Relaxed crystal structures

Nb3VO10 (P21/c), relaxed in r2SCAN:
{"group": "P2_1/c", "cell": {"a": 25.066, "b": 4.843, "c": 5.562, "beta": 104.78}, "sites": [["V", "4e", 0.9514, -0.0122, 0.233], ["Nb", "4e", 0.1871, 0.4918, 0.2472], ["Nb", "4e", 0.6999, 0.4909, 0.2554], ["Nb", "4e", 0.4434, 0.9907, 0.2513], ["O", "4e", 0.934, 0.177, 0.9872], ["O", "4e", 0.9794, 0.8145, 0.6298], ["O", "4e", 0.8855, 0.8681, 0.2562], ["O", "4e", 0.1724, 0.69, 0.9639], ["O", "4e", 0.2206, 0.3234, 0.6249], ["O", "4e", 0.6845, 0.6934, 0.9745], ["O", "4e", 0.7336, 0.3224, 0.6334], ["O", "4e", 0.6283, 0.3516, 0.2522], ["O", "4e", 0.4278, 0.1943, 0.9711], ["O", "4e", 0.4774, 0.8212, 0.6283]]}

Nb3VO10 (P-4), relaxed in r2SCAN:
{"group": "P-4", "cell": {"a": 6.804, "c": 4.098}, "sites": [["V", "1b", 0, 0, 0.5], ["Nb", "1d", 0.5, 0.5, 0.5], ["Nb", "2g", 0, 0.5, 0.1857], ["O", "2g", 0, 0.5, 0.754], ["O", "4h", 0.0365, 0.7913, 0.2714], ["O", "4h", 0.455, 0.7167, 0.7549]]}

Nb5VO15 (P-1), relaxed in r2SCAN:
{"group": "P-1", "cell": {"a": 19.128, "b": 4.853, "c": 5.549, "alpha": 90.4, "beta": 104.45, "gamma": 82.27}, "sites": [["V", "2i", 0.9296, 0.0348, 0.2441], ["Nb", "2i", 0.9312, 0.5464, 0.7383], ["Nb", "2i", 0.2573, 0.3702, 0.2524], ["Nb", "2i", 0.2546, 0.8892, 0.7532], ["Nb", "2i", 0.4051, 0.3079, 0.7495], ["Nb", "2i", 0.4056, 0.7892, 0.2468], ["O", "2i", 0.9092, 0.2303, 0.9924], ["O", "2i", 0.9089, 0.3435, 0.4673], ["O", "2i", 0.9722, 0.8387, 0.6277], ["O", "2i", 0.9701, 0.7096, 0.1306], ["O", "2i", 0.8429, 0.9404, 0.251], ["O", "2i", 0.836, 0.7215, 0.7475], ["O", "2i", 0.236, 0.5805, 0.9699], ["O", "2i", 0.236, 0.697, 0.4715], ["O", "2i", 0.3002, 0.1767, 0.6318], ["O", "2i", 0.3008, 0.0314, 0.1278], ["O", "2i", 0.426, 0.0958, 0.0299], ["O", "2i", 0.4255, 0.9832, 0.5282], ["O", "2i", 0.3613, 0.5009, 0.3722], ["O", "2i", 0.3601, 0.6455, 0.8705], ["O", "2i", 0.4999, 0.3978, 0.7513]]}

Nb5VO15 (Cc), relaxed in r2SCAN:
{"group": "Cc", "cell": {"a": 37.874, "b": 4.86, "c": 5.568, "beta": 104.64}, "sites": [["V", "4a", 0.9669, 0.7418, 0.231], ["Nb", "4a", 0.0366, 0.7573, 0.7475], ["Nb", "4a", 0.1314, 0.2416, 0.2508], ["Nb", "4a", 0.206, 0.2589, 0.7478], ["Nb", "4a", 0.3009, 0.7418, 0.2522], ["Nb", "4a", 0.3753, 0.7578, 0.749], ["O", "4a", 0.9561, 0.9348, 0.9874], ["O", "4a", 0.9854, 0.5537, 0.6318], ["O", "4a", 0.9229, 0.6203, 0.2516], ["O", "4a", 0.0472, 0.5574, 0.0292], ["O", "4a", 0.0141, 0.9244, 0.371], ["O", "4a", 0.0836, 0.104, 0.2495], ["O", "4a", 0.1208, 0.444, 0.9716], ["O", "4a", 0.1532, 0.0708, 0.628], ["O", "4a", 0.2158, 0.0552, 0.0275], ["O", "4a", 0.1833, 0.429, 0.3712], ["O", "4a", 0.2531, 0.6032, 0.2512], ["O", "4a", 0.2902, 0.9436, 0.9725], ["O", "4a", 0.3226, 0.5717, 0.63], ["O", "4a", 0.3846, 0.5596, 0.0318], ["O", "4a", 0.3528, 0.9267, 0.3718]]}

Nb3VO10 (C2/c), relaxed in r2SCAN:
{"group": "I2/a", "cell": {"a": 9.643, "b": 8.212, "c": 9.65, "beta": 89.94}, "sites": [["V", "4e", 0.25, -0.0002, 0], ["Nb", "4e", 0.25, 0.5008, 0], ["Nb", "8f", 0.5005, 0.8432, 0.7554], ["O", "8f", 0.3381, 0.8844, 0.8816], ["O", "8f", 0.63, 0.8849, 0.9147], ["O", "8f", 0.6604, 0.8748, 0.6299], ["O", "8f", 0.3778, 0.8737, 0.5934], ["O", "8f", 0.4994, 0.6279, 0.7598]]}

NbVO5 (P4/nmm), relaxed in r2SCAN:
{"group": "P4/nmm", "origin": 2, "cell": {"a": 6.832, "c": 4.002}, "sites": [["Nb", "2c", 0.25, 0.25, 0.1812], ["V", "2a", 0.75, 0.25, 0], ["O", "2c", 0.25, 0.25, 0.7348], ["O", "8i", 0.25, 0.5413, 0.235]]}
